Relaxed structures from a DFT study of B at the Σ3 (111)[1-10] symmetric tilt grain boundary in fcc Ir

They can include metastable forms and reference structures, such as a clean host or a free molecule. Learned potentials proposed many of the starting structures, and made any amorphous part.

A periodic cell (1 B and 144 Ir atoms), relaxed in r2SCAN with the first 12 atoms held:
145
Lattice="8.1564 -4.7091 0 8.1564 4.7091 0 0 0 26.646" pbc="T T T"
Ir 6.118 -3.532 0
Ir 8.836 -3.532 0
Ir 2.04 -1.177 0
Ir 4.758 -1.177 0
Ir 7.477 -1.177 0
Ir 10.196 -1.177 0
Ir 12.914 -1.177 0
Ir 3.399 1.177 0
Ir 6.117 1.177 0
Ir 8.836 1.177 0
Ir 11.555 1.177 0
Ir 7.477 3.532 0
Ir 7.478 -4.317 2.225
Ir 3.398 -1.962 2.223
Ir 6.118 -1.962 2.225
Ir 8.837 -1.963 2.225
Ir 11.557 -1.962 2.225
Ir 2.039 0.392 2.225
Ir 4.758 0.393 2.223
Ir 7.478 0.39 2.223
Ir 10.197 0.39 2.223
Ir 12.917 0.393 2.223
Ir 6.12 2.747 2.223
Ir 8.837 2.745 2.225
Ir 7.473 -2.745 4.427
Ir 10.198 -2.745 4.427
Ir 3.401 -0.394 4.428
Ir 6.117 -0.39 4.429
Ir 8.836 -0.39 4.427
Ir 11.555 -0.391 4.43
Ir 14.271 -0.394 4.427
Ir 4.759 1.962 4.43
Ir 7.475 1.961 4.43
Ir 10.197 1.961 4.43
Ir 12.912 1.961 4.429
Ir 8.836 4.313 4.427
Ir 6.111 -3.526 6.644
Ir 8.836 -3.532 6.627
Ir 7.468 -1.175 6.644
Ir 10.204 -1.175 6.644
Ir 3.405 1.183 6.644
Ir 7.479 3.523 6.644
Ir 10.194 3.523 6.644
Ir 4.758 -1.178 6.652
Ir 12.914 -1.178 6.652
Ir 6.117 1.177 6.65
Ir 8.836 1.177 6.652
Ir 11.555 1.178 6.65
Ir 8.837 -1.859 8.809
Ir 2.13 0.34 8.809
Ir 15.544 0.34 8.809
Ir 6.098 -1.951 8.876
Ir 11.575 -1.951 8.877
Ir 4.77 0.399 8.888
Ir 7.466 0.398 8.887
Ir 10.208 0.398 8.887
Ir 12.904 0.399 8.887
Ir 6.119 2.733 8.887
Ir 8.837 2.724 8.877
Ir 11.555 2.733 8.888
B 8.838 -3.533 10.002
Ir 3.419 -0.405 11.113
Ir 6.119 -0.379 11.101
Ir 8.837 -0.371 11.113
Ir 11.556 -0.379 11.101
Ir 14.256 -0.405 11.113
Ir 4.772 1.953 11.102
Ir 7.465 1.954 11.101
Ir 10.21 1.954 11.101
Ir 12.903 1.953 11.101
Ir 7.386 -2.695 11.184
Ir 10.289 -2.694 11.184
Ir 8.837 4.209 11.184
Ir 4.76 -1.179 13.343
Ir 12.918 -1.178 13.342
Ir 6.12 1.175 13.345
Ir 8.839 1.175 13.342
Ir 11.558 1.176 13.345
Ir 8.839 -3.534 13.374
Ir 2.05 -1.183 13.356
Ir 7.481 -1.17 13.356
Ir 10.196 -1.17 13.357
Ir 3.408 1.17 13.356
Ir 14.269 1.169 13.356
Ir 7.471 3.527 13.357
Ir 7.477 -2.747 15.579
Ir 10.2 -2.747 15.579
Ir 3.402 -0.395 15.577
Ir 6.12 -0.393 15.573
Ir 8.838 -0.392 15.577
Ir 11.556 -0.393 15.573
Ir 14.274 -0.395 15.577
Ir 4.761 1.959 15.573
Ir 7.477 1.961 15.573
Ir 10.199 1.961 15.573
Ir 12.916 1.959 15.573
Ir 8.838 4.312 15.579
Ir 6.117 -1.963 17.779
Ir 8.837 -1.962 17.78
Ir 11.557 -1.962 17.78
Ir 2.042 0.39 17.78
Ir 4.761 0.392 17.782
Ir 7.477 0.393 17.781
Ir 10.198 0.393 17.781
Ir 12.914 0.392 17.781
Ir 15.633 0.391 17.78
Ir 6.118 2.744 17.781
Ir 8.837 2.745 17.78
Ir 11.557 2.744 17.782
Ir 6.119 -3.532 19.999
Ir 8.837 -3.533 19.998
Ir 2.04 -1.178 19.999
Ir 4.759 -1.178 19.999
Ir 7.478 -1.179 19.999
Ir 10.197 -1.179 19.999
Ir 12.916 -1.178 19.999
Ir 3.399 1.177 19.999
Ir 6.119 1.177 20
Ir 8.837 1.176 19.999
Ir 11.556 1.176 20
Ir 7.478 3.531 19.999
Ir 4.758 -2.748 22.217
Ir 7.478 -2.748 22.217
Ir 10.196 -2.748 22.217
Ir 0.68 -0.393 22.217
Ir 3.399 -0.393 22.217
Ir 6.118 -0.393 22.217
Ir 8.837 -0.393 22.217
Ir 11.556 -0.393 22.217
Ir 14.274 -0.393 22.217
Ir 4.759 1.962 22.217
Ir 7.477 1.961 22.217
Ir 10.196 1.962 22.217
Ir 7.477 -4.317 24.422
Ir 3.398 -1.962 24.422
Ir 6.117 -1.962 24.422
Ir 8.836 -1.962 24.422
Ir 11.554 -1.962 24.422
Ir 2.039 0.393 24.422
Ir 4.758 0.393 24.421
Ir 7.476 0.393 24.422
Ir 10.195 0.392 24.422
Ir 12.914 0.392 24.422
Ir 6.117 2.747 24.422
Ir 8.836 2.748 24.422

A periodic cell (1 B and 144 Ir atoms), relaxed in r2SCAN with the first 12 atoms held:
145
Lattice="8.1564 -4.7091 0 8.1564 4.7091 0 0 0 26.646" pbc="T T T"
Ir 6.118 -3.532 0
Ir 8.836 -3.532 0
Ir 2.04 -1.177 0
Ir 4.758 -1.177 0
Ir 7.477 -1.177 0
Ir 10.196 -1.177 0
Ir 12.914 -1.177 0
Ir 3.399 1.177 0
Ir 6.117 1.177 0
Ir 8.836 1.177 0
Ir 11.555 1.177 0
Ir 7.477 3.532 0
Ir 7.479 -4.317 2.222
Ir 3.399 -1.963 2.223
Ir 6.118 -1.963 2.223
Ir 8.837 -1.964 2.222
Ir 11.556 -1.963 2.223
Ir 2.04 0.392 2.224
Ir 4.759 0.392 2.223
Ir 7.478 0.392 2.224
Ir 10.197 0.392 2.223
Ir 12.915 0.392 2.224
Ir 6.119 2.747 2.223
Ir 8.838 2.747 2.223
Ir 4.756 -2.746 4.425
Ir 7.476 -2.747 4.427
Ir 10.196 -2.747 4.428
Ir 0.68 -0.393 4.428
Ir 3.398 -0.392 4.428
Ir 6.116 -0.391 4.425
Ir 8.835 -0.395 4.425
Ir 11.555 -0.395 4.425
Ir 14.275 -0.391 4.425
Ir 4.759 1.962 4.427
Ir 7.479 1.963 4.425
Ir 10.196 1.961 4.427
Ir 8.833 -3.53 6.643
Ir 4.761 -1.179 6.642
Ir 7.477 -1.176 6.646
Ir 10.196 -1.175 6.642
Ir 12.916 -1.175 6.646
Ir 3.403 1.179 6.644
Ir 6.12 1.176 6.646
Ir 8.835 1.175 6.646
Ir 11.558 1.175 6.646
Ir 14.272 1.176 6.646
Ir 7.475 3.53 6.642
Ir 10.197 3.527 6.644
Ir 2.039 0.393 8.843
Ir 7.469 -4.309 8.857
Ir 6.116 -1.961 8.866
Ir 8.825 -1.96 8.857
Ir 11.568 -1.96 8.857
Ir 4.767 0.401 8.857
Ir 7.477 0.392 8.865
Ir 10.196 0.39 8.866
Ir 12.915 0.393 8.865
Ir 6.12 2.748 8.866
Ir 8.841 2.735 8.857
Ir 11.553 2.735 8.857
Ir 10.196 -2.635 11.005
Ir 3.496 -0.449 11.005
Ir 8.74 4.26 11.005
Ir 7.457 -2.736 11.08
Ir 6.132 -0.384 11.088
Ir 8.822 -0.385 11.089
Ir 11.57 -0.385 11.088
Ir 14.26 -0.384 11.089
Ir 7.477 1.945 11.088
Ir 10.196 1.939 11.081
Ir 12.915 1.945 11.088
Ir 4.778 1.973 11.081
B 2.04 0.392 12.162
Ir 4.779 -1.19 13.335
Ir 7.481 -1.176 13.333
Ir 10.198 -1.158 13.334
Ir 12.916 -1.175 13.333
Ir 6.122 1.172 13.333
Ir 8.835 1.175 13.333
Ir 11.562 1.175 13.333
Ir 14.274 1.173 13.333
Ir 7.461 3.519 13.334
Ir 8.761 -3.489 13.396
Ir 3.479 1.22 13.395
Ir 10.199 3.441 13.395
Ir 7.46 -2.738 15.607
Ir 10.197 -2.742 15.582
Ir 3.404 -0.396 15.583
Ir 6.119 -0.391 15.571
Ir 8.836 -0.394 15.572
Ir 11.558 -0.394 15.571
Ir 14.275 -0.392 15.572
Ir 10.197 1.941 15.607
Ir 4.777 1.972 15.607
Ir 7.479 1.96 15.571
Ir 12.914 1.96 15.571
Ir 8.832 4.313 15.582
Ir 3.4 -1.964 17.782
Ir 6.112 -1.96 17.791
Ir 8.836 -1.961 17.782
Ir 11.556 -1.962 17.782
Ir 2.04 0.392 17.781
Ir 4.76 0.391 17.782
Ir 7.477 0.392 17.781
Ir 10.197 0.385 17.791
Ir 12.915 0.392 17.781
Ir 15.633 0.391 17.782
Ir 6.124 2.749 17.791
Ir 8.836 2.746 17.782
Ir 6.117 -3.532 20.003
Ir 8.837 -3.532 20
Ir 2.04 -1.178 19.999
Ir 4.758 -1.178 20.001
Ir 7.477 -1.177 20.003
Ir 10.196 -1.179 20.001
Ir 12.916 -1.177 20.003
Ir 3.4 1.177 19.999
Ir 6.12 1.177 20.003
Ir 8.837 1.175 20.003
Ir 11.556 1.175 20.003
Ir 7.478 3.532 20.001
Ir 4.758 -2.747 22.22
Ir 7.477 -2.747 22.219
Ir 10.196 -2.748 22.218
Ir 0.681 -0.392 22.218
Ir 3.398 -0.392 22.218
Ir 6.117 -0.392 22.22
Ir 8.836 -0.393 22.22
Ir 11.556 -0.393 22.22
Ir 14.275 -0.392 22.22
Ir 4.758 1.962 22.219
Ir 7.478 1.962 22.22
Ir 10.196 1.962 22.219
Ir 7.477 -4.317 24.422
Ir 3.398 -1.962 24.422
Ir 6.117 -1.962 24.424
Ir 8.836 -1.962 24.422
Ir 11.554 -1.962 24.422
Ir 2.039 0.393 24.425
Ir 4.757 0.393 24.422
Ir 7.476 0.393 24.423
Ir 10.195 0.392 24.424
Ir 12.914 0.393 24.423
Ir 6.117 2.747 24.424
Ir 8.836 2.747 24.422

A periodic cell (1 B and 143 Ir atoms), relaxed in r2SCAN with the first 12 atoms held:
144
Lattice="8.1564 -4.7091 0 8.1564 4.7091 0 0 0 26.646" pbc="T T T"
Ir 6.118 -3.532 0
Ir 8.836 -3.532 0
Ir 2.04 -1.177 0
Ir 4.758 -1.177 0
Ir 7.477 -1.177 0
Ir 10.196 -1.177 0
Ir 12.914 -1.177 0
Ir 3.399 1.177 0
Ir 6.117 1.177 0
Ir 8.836 1.177 0
Ir 11.555 1.177 0
Ir 7.477 3.532 0
Ir 3.399 -1.963 2.228
Ir 6.119 -1.963 2.23
Ir 8.838 -1.964 2.23
Ir 11.556 -1.963 2.229
Ir 2.039 0.393 2.23
Ir 4.76 0.391 2.232
Ir 7.478 0.392 2.228
Ir 10.197 0.392 2.231
Ir 12.918 0.392 2.229
Ir 15.633 0.391 2.23
Ir 6.12 2.748 2.229
Ir 8.837 2.747 2.229
Ir 7.474 -2.749 4.435
Ir 10.199 -2.745 4.439
Ir 3.4 -0.395 4.436
Ir 6.116 -0.392 4.438
Ir 8.836 -0.392 4.436
Ir 11.554 -0.391 4.437
Ir 14.265 -0.398 4.449
Ir 4.759 1.96 4.437
Ir 7.475 1.962 4.439
Ir 10.195 1.96 4.438
Ir 12.913 1.96 4.439
Ir 8.833 4.315 4.434
Ir 8.838 -3.533 6.642
Ir 7.462 -1.178 6.642
Ir 10.189 3.516 6.641
Ir 6.124 -3.531 6.668
Ir 4.754 -1.177 6.664
Ir 10.195 -1.181 6.664
Ir 12.914 -1.18 6.663
Ir 3.397 1.176 6.664
Ir 6.116 1.18 6.663
Ir 8.836 1.171 6.665
Ir 11.558 1.173 6.663
Ir 7.484 3.535 6.667
Ir 6.105 -1.952 8.88
Ir 11.574 -1.954 8.9
Ir 8.862 -1.897 8.867
Ir 2.11 0.377 8.864
Ir 4.768 0.41 8.909
Ir 7.476 0.387 8.89
Ir 10.218 0.389 8.909
Ir 12.923 0.394 8.894
Ir 15.622 0.384 8.884
Ir 8.84 2.728 8.881
Ir 11.553 2.746 8.89
Ir 6.126 2.752 8.895
B 9.217 -3.316 10.292
Ir 3.408 -0.366 11.119
Ir 6.109 -0.408 11.102
Ir 8.867 -0.401 11.119
Ir 11.534 -0.432 11.106
Ir 14.251 -0.407 11.103
Ir 7.459 1.942 11.093
Ir 4.716 1.96 11.105
Ir 10.18 1.959 11.102
Ir 12.89 1.952 11.094
Ir 7.469 -2.712 11.153
Ir 8.865 4.287 11.153
Ir 8.858 -3.523 13.343
Ir 2.053 -1.17 13.329
Ir 4.763 -1.177 13.328
Ir 7.493 -1.174 13.328
Ir 10.202 -1.201 13.302
Ir 12.903 -1.187 13.314
Ir 3.384 1.19 13.301
Ir 6.116 1.17 13.327
Ir 8.842 1.176 13.328
Ir 11.553 1.174 13.327
Ir 14.276 1.172 13.323
Ir 7.477 3.531 13.323
Ir 10.202 -2.745 15.524
Ir 11.558 -0.393 15.55
Ir 7.479 -2.746 15.555
Ir 0.683 -0.394 15.554
Ir 3.404 -0.391 15.554
Ir 6.121 -0.393 15.556
Ir 8.842 -0.392 15.553
Ir 14.276 -0.394 15.553
Ir 4.76 1.962 15.551
Ir 7.477 1.964 15.552
Ir 10.199 1.962 15.555
Ir 12.917 1.959 15.552
Ir 7.479 -4.316 17.763
Ir 3.401 -1.961 17.758
Ir 6.12 -1.962 17.759
Ir 8.841 -1.963 17.762
Ir 11.555 -1.963 17.762
Ir 2.042 0.395 17.762
Ir 4.759 0.394 17.765
Ir 7.481 0.392 17.758
Ir 10.198 0.392 17.765
Ir 12.914 0.39 17.759
Ir 6.116 2.746 17.759
Ir 8.839 2.748 17.759
Ir 6.119 -3.533 19.983
Ir 8.838 -3.533 19.985
Ir 2.041 -1.178 19.984
Ir 4.76 -1.178 19.984
Ir 7.479 -1.179 19.983
Ir 10.197 -1.178 19.985
Ir 12.917 -1.177 19.985
Ir 3.4 1.177 19.985
Ir 6.12 1.177 19.983
Ir 8.838 1.177 19.985
Ir 11.558 1.177 19.983
Ir 7.479 3.531 19.983
Ir 4.759 -2.748 22.206
Ir 7.479 -2.747 22.208
Ir 10.197 -2.747 22.207
Ir 0.681 -0.393 22.208
Ir 3.399 -0.392 22.208
Ir 6.12 -0.393 22.205
Ir 8.838 -0.394 22.208
Ir 11.556 -0.392 22.209
Ir 14.275 -0.393 22.206
Ir 4.759 1.962 22.208
Ir 7.478 1.962 22.206
Ir 10.197 1.963 22.205
Ir 7.477 -4.317 24.417
Ir 3.398 -1.962 24.416
Ir 6.117 -1.961 24.416
Ir 8.836 -1.962 24.417
Ir 11.556 -1.962 24.416
Ir 2.039 0.393 24.416
Ir 4.758 0.393 24.416
Ir 7.476 0.393 24.416
Ir 10.196 0.393 24.416
Ir 12.915 0.394 24.416
Ir 6.118 2.748 24.416
Ir 8.836 2.747 24.416

A periodic cell (1 B and 143 Ir atoms), relaxed in r2SCAN with the first 12 atoms held:
144
Lattice="8.1564 -4.7091 0 8.1564 4.7091 0 0 0 26.646" pbc="T T T"
Ir 6.118 -3.532 0
Ir 8.836 -3.532 0
Ir 2.04 -1.177 0
Ir 4.758 -1.177 0
Ir 7.477 -1.177 0
Ir 10.196 -1.177 0
Ir 12.914 -1.177 0
Ir 3.399 1.177 0
Ir 6.117 1.177 0
Ir 8.836 1.177 0
Ir 11.555 1.177 0
Ir 7.477 3.532 0
Ir 7.474 -4.314 2.229
Ir 3.395 -1.961 2.23
Ir 6.114 -1.961 2.229
Ir 8.832 -1.962 2.229
Ir 11.552 -1.961 2.229
Ir 2.034 0.395 2.227
Ir 4.754 0.394 2.23
Ir 7.473 0.394 2.23
Ir 10.192 0.393 2.23
Ir 12.911 0.394 2.23
Ir 6.114 2.749 2.23
Ir 8.833 2.748 2.229
Ir 4.75 -2.743 4.437
Ir 7.471 -2.744 4.437
Ir 10.189 -2.746 4.437
Ir 0.675 -0.389 4.437
Ir 3.394 -0.391 4.44
Ir 6.109 -0.389 4.437
Ir 8.83 -0.388 4.44
Ir 11.549 -0.39 4.436
Ir 14.266 -0.391 4.44
Ir 4.752 1.964 4.439
Ir 7.471 1.965 4.436
Ir 10.19 1.965 4.438
Ir 8.826 -3.527 6.663
Ir 4.759 -1.179 6.673
Ir 7.471 -1.175 6.661
Ir 10.188 -1.175 6.658
Ir 12.91 -1.173 6.661
Ir 3.392 1.18 6.657
Ir 6.111 1.178 6.662
Ir 8.829 1.177 6.661
Ir 11.55 1.18 6.662
Ir 14.268 1.179 6.661
Ir 7.469 3.535 6.658
Ir 10.189 3.534 6.657
Ir 7.469 -4.313 8.888
Ir 6.106 -1.957 8.884
Ir 8.828 -1.96 8.888
Ir 11.565 -1.957 8.862
Ir 2.031 0.396 8.867
Ir 4.742 0.399 8.893
Ir 7.464 0.395 8.886
Ir 10.188 0.391 8.885
Ir 12.905 0.4 8.886
Ir 8.835 2.733 8.862
Ir 6.114 2.752 8.885
Ir 11.54 2.754 8.893
Ir 4.743 -2.737 11.103
Ir 7.451 -2.734 11.123
Ir 10.155 -2.675 11.083
Ir 3.396 -0.393 11.091
Ir 6.099 -0.387 11.103
Ir 8.804 -0.392 11.112
Ir 11.544 -0.392 11.097
Ir 14.256 -0.368 11.112
Ir 4.758 1.979 11.091
Ir 7.469 1.969 11.097
Ir 10.18 1.951 11.091
Ir 8.752 4.313 11.083
B 1.646 0.618 12.506
Ir 6.134 -3.537 13.331
Ir 4.769 -1.186 13.334
Ir 7.488 -1.192 13.331
Ir 10.167 -1.169 13.339
Ir 12.92 -1.192 13.328
Ir 6.13 1.173 13.326
Ir 8.85 1.177 13.328
Ir 11.563 1.166 13.326
Ir 7.454 3.55 13.339
Ir 3.411 1.218 13.369
Ir 10.165 3.498 13.369
Ir 7.5 -2.762 15.517
Ir 10.178 -2.753 15.542
Ir 0.675 -0.377 15.542
Ir 8.836 -0.417 15.547
Ir 14.293 -0.383 15.547
Ir 4.765 -2.747 15.551
Ir 3.39 -0.389 15.565
Ir 6.12 -0.401 15.551
Ir 11.56 -0.403 15.551
Ir 4.767 1.965 15.569
Ir 7.487 1.96 15.551
Ir 10.196 1.95 15.569
Ir 7.478 -4.317 17.76
Ir 6.12 -1.965 17.762
Ir 8.836 -1.966 17.76
Ir 11.558 -1.964 17.764
Ir 2.035 0.393 17.762
Ir 4.757 0.393 17.761
Ir 7.474 0.386 17.762
Ir 10.198 0.382 17.766
Ir 12.918 0.395 17.762
Ir 6.127 2.747 17.766
Ir 8.838 2.742 17.764
Ir 11.552 2.745 17.761
Ir 8.836 -3.533 19.98
Ir 2.04 -1.178 19.988
Ir 4.764 -1.182 19.972
Ir 7.478 -1.18 19.989
Ir 10.195 -1.18 19.989
Ir 12.91 -1.183 19.975
Ir 3.398 1.175 19.988
Ir 6.118 1.176 19.987
Ir 8.837 1.182 19.975
Ir 11.556 1.175 19.987
Ir 14.275 1.175 19.989
Ir 7.477 3.532 19.989
Ir 4.758 -2.748 22.208
Ir 7.478 -2.749 22.207
Ir 10.196 -2.749 22.208
Ir 0.68 -0.393 22.208
Ir 3.4 -0.395 22.205
Ir 6.117 -0.394 22.208
Ir 8.836 -0.392 22.208
Ir 11.556 -0.395 22.208
Ir 14.273 -0.395 22.208
Ir 4.759 1.961 22.207
Ir 7.479 1.961 22.208
Ir 10.196 1.961 22.207
Ir 7.478 -4.317 24.419
Ir 3.398 -1.962 24.415
Ir 6.117 -1.963 24.416
Ir 8.836 -1.964 24.419
Ir 11.555 -1.963 24.416
Ir 2.038 0.392 24.419
Ir 4.758 0.392 24.415
Ir 7.477 0.392 24.416
Ir 10.195 0.392 24.415
Ir 12.914 0.392 24.416
Ir 6.117 2.746 24.416
Ir 8.836 2.747 24.416

A periodic cell (1 B and 144 Ir atoms), relaxed in r2SCAN with the first 12 atoms held:
145
Lattice="8.1564 -4.7091 0 8.1564 4.7091 0 0 0 26.646" pbc="T T T"
Ir 6.118 -3.532 0
Ir 8.836 -3.532 0
Ir 2.04 -1.177 0
Ir 4.758 -1.177 0
Ir 7.477 -1.177 0
Ir 10.196 -1.177 0
Ir 12.914 -1.177 0
Ir 3.399 1.177 0
Ir 6.117 1.177 0
Ir 8.836 1.177 0
Ir 11.555 1.177 0
Ir 7.477 3.532 0
Ir 7.48 -4.315 2.218
Ir 6.117 -1.962 2.22
Ir 8.837 -1.962 2.22
Ir 11.555 -1.963 2.221
Ir 2.04 0.393 2.221
Ir 4.756 0.394 2.218
Ir 7.477 0.393 2.22
Ir 10.196 0.389 2.219
Ir 12.915 0.393 2.22
Ir 6.119 2.747 2.22
Ir 8.836 2.746 2.22
Ir 11.556 2.746 2.22
Ir 4.758 -2.747 4.423
Ir 7.474 -2.746 4.421
Ir 10.195 -2.747 4.422
Ir 3.399 -0.396 4.421
Ir 6.111 -0.388 4.414
Ir 8.834 -0.391 4.421
Ir 11.557 -0.39 4.421
Ir 14.28 -0.389 4.413
Ir 4.761 1.964 4.421
Ir 7.477 1.962 4.423
Ir 10.196 1.955 4.413
Ir 8.836 4.314 4.421
Ir 8.834 -3.534 6.633
Ir 4.761 -1.178 6.645
Ir 7.464 -1.17 6.616
Ir 10.197 -1.174 6.633
Ir 12.928 -1.169 6.616
Ir 3.403 1.175 6.633
Ir 6.12 1.175 6.645
Ir 8.838 1.179 6.644
Ir 11.554 1.179 6.645
Ir 14.274 1.175 6.644
Ir 7.475 3.532 6.645
Ir 10.196 3.516 6.616
Ir 8.773 -1.925 8.793
Ir 11.62 -1.925 8.792
Ir 2.039 0.318 8.792
Ir 7.48 -4.315 8.875
Ir 6.11 -1.962 8.865
Ir 4.755 0.394 8.875
Ir 7.474 0.399 8.865
Ir 10.196 0.389 8.875
Ir 12.918 0.4 8.866
Ir 6.126 2.746 8.867
Ir 8.832 2.74 8.866
Ir 11.561 2.74 8.867
Ir 10.196 -2.747 10.73
Ir 4.759 -2.747 11.075
Ir 7.484 -2.747 11.084
Ir 0.684 -0.387 11.082
Ir 3.395 -0.387 11.084
Ir 6.12 -0.394 11.089
Ir 8.84 -0.399 11.084
Ir 11.553 -0.398 11.082
Ir 14.271 -0.394 11.091
Ir 4.752 1.963 11.084
Ir 7.477 1.962 11.075
Ir 10.196 1.965 11.091
B 10.197 -2.748 12.625
Ir 2.041 -1.17 13.335
Ir 4.769 -1.215 13.32
Ir 7.486 -1.183 13.334
Ir 12.909 -1.183 13.335
Ir 6.156 1.186 13.319
Ir 8.81 1.202 13.319
Ir 11.585 1.203 13.32
Ir 14.239 1.187 13.319
Ir 7.47 3.492 13.32
Ir 8.668 -3.634 13.48
Ir 10.2 -0.981 13.48
Ir 3.571 1.078 13.48
Ir 4.759 -2.748 15.586
Ir 7.462 -2.736 15.609
Ir 10.196 -2.748 15.598
Ir 3.397 -0.414 15.61
Ir 6.12 -0.395 15.579
Ir 8.819 -0.386 15.609
Ir 11.577 -0.385 15.61
Ir 14.274 -0.394 15.579
Ir 4.776 1.974 15.611
Ir 7.478 1.961 15.586
Ir 10.197 1.962 15.579
Ir 8.84 4.294 15.61
Ir 6.11 -1.959 17.8
Ir 8.832 -1.96 17.793
Ir 11.56 -1.961 17.792
Ir 2.04 0.387 17.792
Ir 4.763 0.389 17.796
Ir 7.47 0.396 17.8
Ir 10.196 0.396 17.796
Ir 12.922 0.397 17.801
Ir 15.63 0.389 17.796
Ir 6.126 2.749 17.801
Ir 8.836 2.738 17.801
Ir 11.557 2.738 17.801
Ir 6.122 -3.53 20.015
Ir 8.837 -3.532 20.006
Ir 2.04 -1.179 20.01
Ir 4.755 -1.178 20.015
Ir 7.477 -1.178 20.011
Ir 10.196 -1.179 20.006
Ir 12.916 -1.178 20.01
Ir 3.399 1.177 20.006
Ir 6.116 1.18 20.015
Ir 8.836 1.172 20.015
Ir 11.557 1.172 20.016
Ir 7.482 3.532 20.016
Ir 4.759 -2.748 22.228
Ir 7.478 -2.747 22.226
Ir 10.197 -2.748 22.222
Ir 0.681 -0.393 22.225
Ir 3.398 -0.393 22.225
Ir 6.117 -0.393 22.226
Ir 8.837 -0.394 22.226
Ir 11.556 -0.393 22.225
Ir 14.275 -0.393 22.226
Ir 4.758 1.962 22.225
Ir 7.478 1.961 22.228
Ir 10.196 1.961 22.226
Ir 7.477 -4.316 24.426
Ir 3.398 -1.962 24.427
Ir 6.117 -1.962 24.427
Ir 8.836 -1.962 24.425
Ir 11.554 -1.962 24.426
Ir 2.039 0.393 24.426
Ir 4.757 0.393 24.426
Ir 7.476 0.393 24.427
Ir 10.195 0.391 24.426
Ir 12.914 0.393 24.427
Ir 6.117 2.748 24.427
Ir 8.836 2.747 24.427

A slab (1 B and 144 Ir atoms), relaxed in r2SCAN with the first 12 atoms held:
145
Lattice="8.1564 -4.7091 0 8.1564 4.7091 0 0 0 37.32" pbc="T T F"
Ir 6.118 -3.532 19.77
Ir 8.836 -3.532 19.77
Ir 2.04 -1.178 19.77
Ir 4.759 -1.178 19.77
Ir 7.477 -1.178 19.77
Ir 10.196 -1.178 19.77
Ir 12.915 -1.178 19.77
Ir 3.399 1.177 19.77
Ir 6.118 1.177 19.77
Ir 8.837 1.177 19.77
Ir 11.556 1.177 19.77
Ir 7.477 3.531 19.77
B 10.196 -2.747 5.321
Ir 8.755 -3.579 6.441
Ir 10.196 -1.083 6.441
Ir 3.481 1.13 6.442
Ir 4.763 -1.189 6.498
Ir 7.443 -1.158 6.511
Ir 12.95 -1.157 6.51
Ir 6.13 1.179 6.498
Ir 8.827 1.187 6.498
Ir 11.565 1.185 6.498
Ir 14.261 1.18 6.498
Ir 7.475 3.519 6.498
Ir 10.196 3.491 6.51
Ir 4.758 -2.748 8.672
Ir 7.489 -2.739 8.672
Ir 10.196 -2.747 8.682
Ir 0.691 -0.385 8.673
Ir 3.386 -0.386 8.672
Ir 6.115 -0.391 8.68
Ir 8.835 -0.407 8.672
Ir 11.555 -0.405 8.673
Ir 14.276 -0.391 8.678
Ir 4.746 1.97 8.672
Ir 7.478 1.962 8.672
Ir 10.195 1.96 8.678
Ir 6.112 -1.96 10.885
Ir 8.833 -1.96 10.88
Ir 11.559 -1.961 10.879
Ir 2.04 0.388 10.879
Ir 4.759 0.392 10.877
Ir 7.473 0.396 10.885
Ir 10.196 0.393 10.878
Ir 12.919 0.396 10.884
Ir 15.633 0.391 10.878
Ir 6.124 2.748 10.885
Ir 8.835 2.741 10.884
Ir 11.557 2.741 10.885
Ir 8.84 -3.531 13.11
Ir 2.04 -1.174 13.109
Ir 4.76 -1.178 13.107
Ir 7.481 -1.18 13.109
Ir 10.197 -1.181 13.11
Ir 12.912 -1.18 13.109
Ir 3.397 1.178 13.11
Ir 6.119 1.176 13.107
Ir 8.838 1.178 13.107
Ir 11.556 1.177 13.106
Ir 14.275 1.175 13.107
Ir 7.477 3.531 13.106
Ir 4.758 -2.747 15.33
Ir 7.476 -2.747 15.33
Ir 10.195 -2.747 15.335
Ir 3.399 -0.393 15.33
Ir 6.117 -0.392 15.333
Ir 8.836 -0.392 15.33
Ir 11.555 -0.392 15.331
Ir 14.274 -0.393 15.333
Ir 4.758 1.962 15.33
Ir 7.476 1.962 15.33
Ir 10.195 1.962 15.333
Ir 8.835 4.316 15.331
Ir 7.478 -4.316 17.541
Ir 3.399 -1.962 17.541
Ir 6.118 -1.962 17.541
Ir 8.837 -1.962 17.543
Ir 11.554 -1.963 17.543
Ir 2.039 0.393 17.543
Ir 4.757 0.393 17.541
Ir 7.477 0.392 17.541
Ir 10.196 0.391 17.541
Ir 12.914 0.392 17.541
Ir 6.118 2.747 17.541
Ir 8.836 2.747 17.541
Ir 7.475 -4.316 22.001
Ir 3.397 -1.961 22.001
Ir 6.115 -1.961 22.001
Ir 8.834 -1.961 22.001
Ir 11.553 -1.961 22.001
Ir 2.037 0.393 22.001
Ir 4.756 0.393 22.001
Ir 7.475 0.393 22.001
Ir 10.194 0.393 22.001
Ir 12.913 0.393 22.001
Ir 6.115 2.748 22.001
Ir 8.834 2.748 22.001
Ir 4.756 -2.746 24.21
Ir 7.475 -2.746 24.21
Ir 10.193 -2.746 24.21
Ir 0.678 -0.391 24.21
Ir 3.396 -0.392 24.21
Ir 6.115 -0.392 24.21
Ir 8.834 -0.391 24.21
Ir 11.553 -0.392 24.21
Ir 14.272 -0.392 24.21
Ir 4.756 1.963 24.21
Ir 7.475 1.963 24.21
Ir 10.193 1.963 24.21
Ir 6.117 -3.532 26.441
Ir 8.836 -3.532 26.441
Ir 2.039 -1.177 26.441
Ir 4.757 -1.177 26.441
Ir 7.476 -1.177 26.441
Ir 10.195 -1.177 26.441
Ir 12.914 -1.177 26.441
Ir 3.398 1.177 26.441
Ir 6.117 1.177 26.441
Ir 8.836 1.177 26.441
Ir 11.555 1.177 26.441
Ir 7.476 3.532 26.441
Ir 7.475 -4.316 28.648
Ir 3.397 -1.962 28.648
Ir 6.115 -1.961 28.648
Ir 8.834 -1.962 28.648
Ir 11.553 -1.961 28.648
Ir 2.037 0.393 28.648
Ir 4.756 0.393 28.648
Ir 7.475 0.393 28.648
Ir 10.194 0.393 28.648
Ir 12.913 0.393 28.648
Ir 6.115 2.748 28.648
Ir 8.834 2.748 28.648
Ir 4.756 -2.746 30.818
Ir 7.475 -2.746 30.818
Ir 10.194 -2.747 30.818
Ir 0.678 -0.392 30.818
Ir 3.397 -0.392 30.818
Ir 6.116 -0.392 30.818
Ir 8.835 -0.392 30.818
Ir 11.553 -0.392 30.818
Ir 14.272 -0.392 30.818
Ir 4.756 1.963 30.818
Ir 7.475 1.963 30.818
Ir 10.194 1.963 30.818
